Relaxed surfaces of AgLa3SnS7 (P63)

Miller indices refer to the conventional cell with roughly a = 10.5 Å, c = 6.1 Å. A slab's termination, or an adsorbate's site, needn't be the most stable one. Unless it was free, the lattice is the bulk crystal's, which may come from another functional.

A (10-10) slab (4 Ag, 12 La, 28 S and 4 Sn atoms), relaxed in r2SCAN:
48
Lattice="6.0512 0 0 0 10.485 0 0 0 33.5001" pbc="T T F"
S 1.831 1.903 7.866
S 1.849 8.355 8.363
Sn 0.968 0.024 9.023
La 0.625 5.852 9.204
S 4.661 10.454 9.259
S 3.485 5.514 9.599
La 3.413 2.469 10.165
S 0.285 3.377 10.682
La 3.482 8.394 10.959
S 1.878 0.267 11.321
S 0.344 7.473 11.377
Ag 3.183 5.234 12.064
Ag 0.106 5.204 12.285
S 3.302 2.979 13.094
S 4.97 10.128 13.09
La 0.456 2.126 13.375
S 3.339 7.116 13.659
La 0.484 7.798 14.323
S 0.31 4.873 14.68
Sn 3.96 10.471 15.246
S 1.605 10.481 15.255
La 3.474 4.724 15.439
S 4.979 2.026 16.013
S 4.979 8.766 16.614
S 1.954 6.962 16.886
S 1.953 3.216 17.487
La 0.448 0.518 18.061
S 4.63 5.247 18.245
Sn 0.934 5.256 18.254
S 3.335 0.37 18.82
La 3.51 7.929 19.177
S 0.313 8.611 19.841
La 3.482 3.116 20.125
S 0.277 2.263 20.406
S 1.944 5.599 20.41
Ag 3.132 0.039 21.215
Ag 0.158 0.009 21.436
S 3.37 8.255 22.123
S 4.903 4.975 22.179
La 0.456 7.334 22.541
S 3.311 1.866 22.818
La 0.387 2.773 23.336
S 0.459 10.214 23.901
S 1.636 5.274 24.241
La 3.651 9.876 24.297
Sn 3.994 5.218 24.477
S 4.874 7.373 25.137
S 4.856 3.34 25.634

A (10-10) slab (4 Ag, 12 La, 28 S and 4 Sn atoms), relaxed in r2SCAN:
48
Lattice="6.0512 0 0 0 10.485 0 0 0 33.8006" pbc="T T F"
Ag 2.882 10.439 8.008
S 5.183 4.977 8.653
S 3.169 8.172 8.761
S 3.26 1.965 9.258
La 0.452 7.531 9.347
La 0.536 2.567 9.959
S 0.221 10.236 10.115
Sn 4.061 5.225 10.756
S 1.7 5.257 10.875
La 3.499 10.072 11.05
S 4.954 7.273 11.734
S 5.013 3.538 12.2
S 1.951 1.732 12.519
S 1.953 8.461 13.031
La 0.509 5.733 13.652
S 4.638 0.01 13.876
Sn 0.941 10.481 13.859
S 3.351 5.577 14.494
La 3.509 2.669 14.846
S 0.319 3.312 15.404
La 3.505 8.318 15.691
S 1.957 0.319 16.023
S 0.322 7.514 15.979
Ag 0.081 5.246 16.894
Ag 3.107 5.239 16.907
S 3.348 2.971 17.821
S 4.983 10.166 17.777
La 0.479 2.167 18.11
S 3.345 7.173 18.397
La 0.484 7.816 18.954
S 0.326 4.908 19.307
Sn 3.967 0.004 19.941
S 1.612 10.475 19.925
La 3.535 4.752 20.148
S 4.979 2.024 20.769
S 4.977 8.753 21.281
S 1.988 6.947 21.6
S 1.928 3.212 22.066
La 0.473 0.413 22.751
S 4.726 5.228 22.925
Sn 1.035 5.26 23.045
S 3.247 0.249 23.685
La 3.561 7.918 23.842
La 3.477 2.954 24.453
S 0.234 8.52 24.542
S 0.143 2.313 25.04
S 2.157 5.508 25.148
Ag 5.908 0.046 25.793

A (10-12) slab (8 Ag, 24 La, 56 S and 8 Sn atoms), relaxed in r2SCAN with the first 36 atoms held:
96
Lattice="10.485 0 0 0 19.1422 0 0 0 26.9671" pbc="T T F"
La 2.166 12.761 11.345
S 3.208 17.088 11.471
S 6.951 16.552 11.65
S 3.534 6.696 11.745
S 0 14.865 11.85
S 7.277 6.16 11.924
S 7.51 10.718 11.857
S 3.32 10.15 12.046
La 3.077 0.932 12.097
S 0.346 18.858 12.334
La 7.916 0.097 12.375
La 5.751 8.54 12.751
S 4.916 3.352 12.859
Sn 0 8.911 13.128
S 0.326 11.282 13.406
La 4.734 15.681 13.561
S 10.139 5.262 13.675
S 5.243 18.693 13.763
La 2.569 4.981 13.937
S 7.165 13.97 13.963
Sn 0 15.61 14.085
Ag 0 2.891 14.213
La 7.408 4.146 14.215
Ag 5.243 12.462 14.213
S 2.975 13.402 14.152
S 8.45 8.474 14.342
S 1.709 7.938 14.52
S 8.776 17.224 14.615
S 2.268 2.103 14.727
S 5.243 6.251 14.72
S 2.035 16.688 14.794
S 8.563 1.535 14.917
La 8.319 11.46 14.967
S 5.588 10.243 15.204
La 2.674 10.625 15.246
La 0.508 19.067 15.622
Sn 0.004 13.496 7.852
S 5.245 16.514 7.916
S 9.766 6.933 8.126
S 9.855 3.4 8.214
La 4.57 13.751 8.232
S 7.071 12.199 8.298
S 1.271 6.379 8.485
La 2.196 3.374 8.582
Ag 5.297 10.573 8.597
S 2.982 11.321 8.571
Ag 0.006 1.05 8.724
S 9.026 15.333 8.793
La 7.42 2.099 8.943
S 5.116 4.144 8.912
S 2.006 14.718 8.987
S 2.35 0.644 9.079
La 8.368 9.773 9.377
S 8.64 18.815 9.396
S 5.768 8.389 9.557
La 2.889 8.69 9.672
S 10.206 11.94 9.912
La 0.556 17.059 9.92
Sn 5.237 17.317 10.105
S 5.523 0.585 10.502
La 9.876 5.322 10.607
La 7.947 13.686 10.839
S 0.016 8.252 10.869
S 4.892 13.916 10.98
Sn 5.24 5.044 11.139
S 1.803 3.666 11.263
Ag 10.475 1.995 11.44
Ag 5.261 11.525 11.37
S 8.164 2.919 11.473
S 10.178 13.81 15.646
S 5.505 2.414 16.18
Sn 5.2 19.106 16.152
La 9.971 7.065 16.312
S 4.99 15.71 16.501
S 1.838 5.315 16.731
La 7.859 15.427 16.655
S 10.436 10.293 16.803
S 8.262 4.782 16.878
La 2.209 14.674 16.912
Ag 10.48 3.803 17.048
Ag 5.243 13.372 17.121
Sn 5.221 6.664 17.183
S 3.136 19.009 17.364
La 3.024 2.839 17.522
S 7.103 18.424 17.507
S 3.528 8.385 17.583
La 7.896 2.065 17.669
S 3.301 12.033 17.73
S 7.522 12.471 17.677
S 7.24 7.971 17.779
S 0.202 1.566 18.005
La 5.537 10.198 18.03
S 10.373 16.111 18.159
S 4.913 4.778 18.622
Sn 9.837 11.74 18.768
S 0.366 14.294 19.087

A (0001) slab (8 Ag, 24 La, 56 S and 8 Sn atoms), relaxed in r2SCAN with the first 40 atoms held:
96
Lattice="10.485 0 0 0 18.1606 0 0 0 27.7424" pbc="T T F"
Ag 0 0 11.984
Ag 5.243 9.08 11.984
S 10.139 2.419 12.223
S 3.32 7.571 12.223
S 7.51 8.17 12.223
S 4.897 11.499 12.223
S 8.563 16.652 12.223
S 2.268 17.25 12.223
La 7.408 1.19 12.383
La 2.569 2.07 12.383
La 5.751 5.821 12.383
La 2.166 10.27 12.383
La 7.811 11.15 12.383
La 0.508 14.901 12.383
Sn 0 6.054 12.858
Sn 5.243 15.134 12.858
S 5.243 3.027 13.528
S 0 12.107 13.528
S 1.709 4.69 13.871
S 8.45 5.255 13.871
S 0.326 8.215 13.871
S 6.951 13.771 13.871
S 3.208 14.336 13.871
S 5.569 17.295 13.871
Ag 0 0 15.009
Ag 5.243 9.08 15.009
S 8.217 0.91 15.249
S 1.922 1.509 15.249
S 5.588 6.661 15.249
S 2.975 9.991 15.249
S 7.165 10.589 15.249
S 0.346 15.741 15.249
La 9.977 3.259 15.409
La 2.674 7.011 15.409
La 8.319 7.891 15.409
La 4.734 12.34 15.409
La 7.916 16.091 15.409
La 3.077 16.971 15.409
Sn 5.243 3.027 15.884
Sn 0 12.107 15.884
S 0.797 5.202 7.648
S 9.244 5.717 7.682
S 5.528 14.704 8.732
Ag 10.427 0.149 9.043
Ag 5.195 8.917 9.043
S 0.577 15.918 9.248
S 8.097 0.695 9.278
S 1.765 1.725 9.282
Sn 5.287 3.102 9.329
S 5.759 6.596 9.303
S 2.879 9.661 9.259
S 6.953 10.598 9.264
Sn 10.454 12.084 9.334
La 9.762 3.406 9.423
La 2.801 6.683 9.518
La 8.316 7.962 9.532
La 4.452 11.938 9.53
La 8.257 16.012 9.531
La 2.97 17.45 9.54
S 5.377 15.87 10.442
S 0.021 6.143 10.527
S 4.887 0.998 10.821
S 10.128 10.015 10.81
S 2.007 12.879 10.777
S 8.825 13.465 10.822
S 7.232 3.803 10.852
S 3.591 4.34 10.862
S 10.278 9.859 16.729
S 4.967 0.808 16.758
S 3.39 4.301 16.818
S 10.444 6.293 16.781
S 2.012 12.969 16.89
S 5.059 15.263 16.932
S 7.274 3.812 16.968
S 8.738 13.383 17.012
Ag 10.17 0.335 18.056
Ag 5.223 8.995 18.1
S 2.042 17.32 18.052
S 5.138 11.418 18.222
S 0.074 2.675 18.294
La 5.407 5.631 18.281
S 3.229 7.611 18.289
S 7.485 7.865 18.305
La 2.243 10.407 18.304
La 8.039 10.798 18.277
La 0.399 15.013 18.261
S 8.521 16.748 18.255
La 7.07 1.268 18.547
La 2.868 1.923 18.457
Sn 4.026 16.024 19.022
Sn 9.921 7.051 19.052
S 5.17 3.2 19.682
S 10.42 11.636 19.701
S 4.96 17.966 20.038
S 2.612 14.465 20.085
S 0.006 9.587 20.17

A (11-22) slab (8 Ag, 24 La, 56 S and 8 Sn atoms), relaxed in r2SCAN with the first 36 atoms held:
96
Lattice="12.1059 0 0 0 18.1606 0 0 0 26.6686" pbc="T T F"
S 1.011 13.47 11.592
Ag 3.059 0 11.724
Ag 9.112 9.08 11.724
S 9.531 6.661 11.759
S 6.781 14.336 11.755
La 3.699 14.901 11.816
S 2.88 2.419 12.104
S 11.818 3.825 12.341
La 8.872 12.34 12.324
Sn 9.549 3.027 12.481
S 5.483 4.69 12.504
Sn 3.497 6.054 12.481
S 1.514 16.652 12.892
S 7.268 9.991 13.065
S 3.831 12.107 13.061
S 9.884 15.134 13.061
S 4.285 8.215 13.196
La 7.436 16.971 13.152
La 7.087 7.011 13.354
S 0.603 8.17 13.418
La 0.943 11.15 13.406
S 9.773 0.865 13.522
La 0.594 1.19 13.608
S 6.356 1.509 13.591
S 8.576 4.39 14.213
Ag 4.572 0 14.344
Ag 10.625 9.08 14.344
S 2.24 5.255 14.376
La 11.264 5.821 14.436
S 4.991 15.741 14.379
S 10.445 11.499 14.725
La 4.331 3.259 14.944
S 7.278 12.905 14.962
Sn 5.009 12.107 15.102
S 0.942 13.771 15.125
Sn 11.062 15.134 15.102
S 0.55 11.958 7.767
S 6.665 15.4 7.752
La 4.503 17.101 8.338
S 9.919 8.372 8.361
S 3.623 1.659 8.565
La 10.072 11.187 8.616
S 11.515 5.267 8.92
S 5.919 5.556 8.914
Ag 1.722 0.187 9.242
La 8.754 5.78 9.225
S 2.2 15.918 9.224
Ag 7.662 8.948 9.263
S 7.447 11.336 9.722
Sn 1.831 12.096 9.722
S 4.127 12.807 9.664
S 9.927 13.893 9.745
Sn 7.882 15.235 9.759
La 1.147 3.327 9.893
S 6.227 7.195 10.187
S 2.295 6.002 10.45
S 8.279 3.11 10.463
La 12.011 7.717 10.474
S 8.892 17.258 10.532
S 11.927 0.856 10.57
S 2.195 9.889 10.728
La 5.435 2.324 10.847
La 11.674 16.11 10.778
S 5.309 17.422 10.946
La 5.075 10.389 11.027
S 10.975 10.614 11.195
S 9.081 7.551 15.447
S 2.685 0.951 15.667
S 5.516 6.068 15.711
La 3.109 7.775 15.688
S 11.507 3.079 15.763
La 2.557 16.077 15.874
S 11.968 17.202 15.907
La 8.471 2.148 15.976
S 8.057 17.302 16.009
S 1.728 10.353 16.15
S 5.219 9.942 16.158
La 8.028 10.097 16.169
La 6.566 15.042 16.776
S 4.127 13.522 16.861
Ag 6.021 0.005 16.995
Ag 0.035 8.84 17.01
S 9.829 14.211 17.033
La 11.736 12.1 17.117
S 0.182 6.338 17.233
S 5.867 2.404 17.287
S 3.122 4.184 17.486
Sn 0.766 3.849 17.584
S 8.619 4.564 17.816
S 4.305 16.821 18.103
Sn 6.255 5.684 18.156
S 10.239 9.972 18.167
La 9.593 7.066 18.26
La 3.395 1.45 18.353
S 7.138 8.119 18.42
S 0.769 2.274 19.34
